Relaxed structures: P4/nmm LaOCl(001) on Fm-3m SrS(100)

1 cell of LaOCl(001) on 1 of SrS(100), with [010] along [011]; the film is strained by +3.9% and +3.9% in the plane and −4.3% along its normal. The learned potential PET-MAD placed the film on the substrate, for up to three pairs of terminations. DFT then relaxed up to 6 Å on each side of the interface, with the rest of the substrate held and the rest of the film rigid, and the same atoms of each slab alone.

The interface (6 Cl, 6 La, 6 O, 6 S and 6 Sr atoms), relaxed in r2SCAN+rVV10:
30
Lattice="4.2603 0 0 0 4.2603 0 0 0 50.4" pbc="T T F"
S 0.004 0.003 7.278
Sr 2.134 2.133 7.324
Sr 0.005 0.004 10.265
S 2.133 2.134 10.281
S 0 0 13.288
Sr 2.13 2.13 13.288
Sr 0 0 16.3
S 2.13 2.13 16.3
Sr 2.13 2.129 19.331
S 0 4.259 19.29
Sr 0 4.259 22.247
S 2.13 2.129 22.404
Cl 0.001 4.258 25.08
La 2.13 2.129 26.239
O 0.001 2.128 27.386
O 2.131 4.258 27.386
La 0.001 4.259 28.518
Cl 2.131 2.128 29.82
Cl 0.001 4.257 31.566
La 2.131 2.127 32.862
O 0 2.128 33.99
O 2.13 4.256 33.992
La 0 4.257 35.119
Cl 2.131 2.128 36.414
Cl 0.001 4.257 38.16
La 2.13 2.125 39.483
O 0.004 2.125 40.6
O 2.134 4.255 40.6
La 4.26 4.255 41.727
Cl 2.13 2.127 43.09

The strained slab of P4/nmm LaOCl(001) alone (6 Cl, 6 La and 6 O atoms), relaxed in r2SCAN+rVV10:
18
Lattice="4.2603 0 0 0 4.2603 0 0 0 32" pbc="T T F"
Cl 0.004 4.255 6.914
La 2.129 2.127 8.265
O 0.002 2.126 9.396
O 2.131 4.256 9.396
La 0.001 4.257 10.525
Cl 2.13 2.127 11.83
Cl 0 4.257 13.575
La 2.129 2.126 14.871
O 4.259 2.127 15.999
O 2.129 4.255 16.002
La 4.26 4.257 17.128
Cl 2.13 2.127 18.424
Cl 0 4.257 20.169
La 2.128 2.124 21.493
O 0.002 2.124 22.609
O 2.132 4.255 22.61
La 4.258 4.254 23.736
Cl 2.128 2.126 25.099
